Relaxed surfaces of NiMnO3 (R-3)

Miller indices refer to the conventional cell with roughly a = 4.9 Å, c = 13.5 Å. A slab's termination, or an adsorbate's site, needn't be the most stable one. Unless it was free, the lattice is the bulk crystal's, which may come from another functional.

A (0001) slab (4 Mn, 4 Ni and 12 O atoms, net moment 4 μB), relaxed in r2SCAN:
20
Lattice="4.8804 0 0 -2.4402 4.2266 0 0 0 22.7068" pbc="T T F"
Ni 0 0 7.553
O 1.775 0.033 8.031
O 3.964 1.521 8.031
O 1.581 2.673 8.031
Mn 0 2.818 8.999
Mn 2.44 1.409 9.162
O 0.826 1.546 10.151
O -1.514 2.738 10.151
O 0.688 4.169 10.151
Ni 0 0 11.05
Ni 0 2.818 11.657
O 1.514 0.08 12.556
O 4.054 1.271 12.556
O 1.752 2.875 12.556
Mn 2.44 1.409 13.545
Mn 0 0 13.708
O 3.299 0.145 14.676
O 0.916 1.297 14.676
O 3.105 2.785 14.676
Ni 0 2.818 15.154

A (0001) slab with OH added as an adsorbate (1 H, 4 Mn, 4 Ni and 13 O atoms, net moment 3 μB), relaxed in r2SCAN with the first 11 atoms held:
22
Lattice="4.8804 0 0 -2.4402 4.2266 0 0 0 22.7068" pbc="T T F"
Ni 0 0 6.303
O 1.775 0.033 6.781
O 3.964 1.521 6.781
O 1.581 2.673 6.781
Mn 0 2.818 7.749
Mn 2.44 1.409 7.912
O 0.826 1.546 8.901
O -1.514 2.738 8.901
O 0.688 4.169 8.901
Ni 0 0 9.8
Ni 0 2.818 10.407
O 1.508 0.092 11.293
O 4.048 1.262 11.295
O 1.762 2.876 11.296
Mn 2.435 1.412 12.287
Mn 0.001 0.006 12.461
O 3.285 0.11 13.389
O 0.896 1.327 13.394
O 3.145 2.783 13.387
Ni -0.008 2.834 14.093
O 0.097 2.652 15.849
H -0.33 3.371 16.335

A (0001) slab (4 Mn, 4 Ni and 12 O atoms, net moment 4 μB), relaxed in HSE06+D4 with the first 11 atoms held:
20
Lattice="4.8804 0 0 -2.4402 4.2266 0 0 0 22.7068" pbc="T T F"
Ni 0 0 6.303
O 1.775 0.033 6.781
O 3.964 1.521 6.781
O 1.581 2.673 6.781
Mn 0 2.818 7.749
Mn 2.44 1.409 7.912
O 0.826 1.546 8.901
O -1.514 2.738 8.901
O 0.688 4.169 8.901
Ni 0 0 9.8
Ni 0 2.818 10.407
O 1.513 0.089 11.322
O 4.047 1.265 11.322
O 1.761 2.872 11.322
Mn 2.44 1.409 12.301
Mn 0 0 12.447
O 3.308 0.158 13.412
O 0.923 1.283 13.412
O 3.09 2.786 13.412
Ni 0 2.818 13.884

A (0001) slab with OH added as an adsorbate (1 H, 4 Mn, 4 Ni and 13 O atoms, net moment 3 μB), relaxed in HSE06+D4 with the first 11 atoms held:
22
Lattice="4.8804 0 0 -2.4402 4.2266 0 0 0 22.7068" pbc="T T F"
Ni 0 0 6.303
O 1.775 0.033 6.781
O 3.964 1.521 6.781
O 1.581 2.673 6.781
Mn 0 2.818 7.749
Mn 2.44 1.409 7.912
O 0.826 1.546 8.901
O -1.514 2.738 8.901
O 0.688 4.169 8.901
Ni 0 0 9.8
Ni 0 2.818 10.407
O 1.506 0.104 11.31
O 4.038 1.254 11.311
O 1.774 2.871 11.312
Mn 2.436 1.412 12.291
Mn 0 0.005 12.448
O 3.284 0.112 13.375
O 0.896 1.327 13.376
O 3.143 2.786 13.374
Ni -0.007 2.832 14.074
O 0.098 2.668 15.819
H -0.319 3.384 16.31
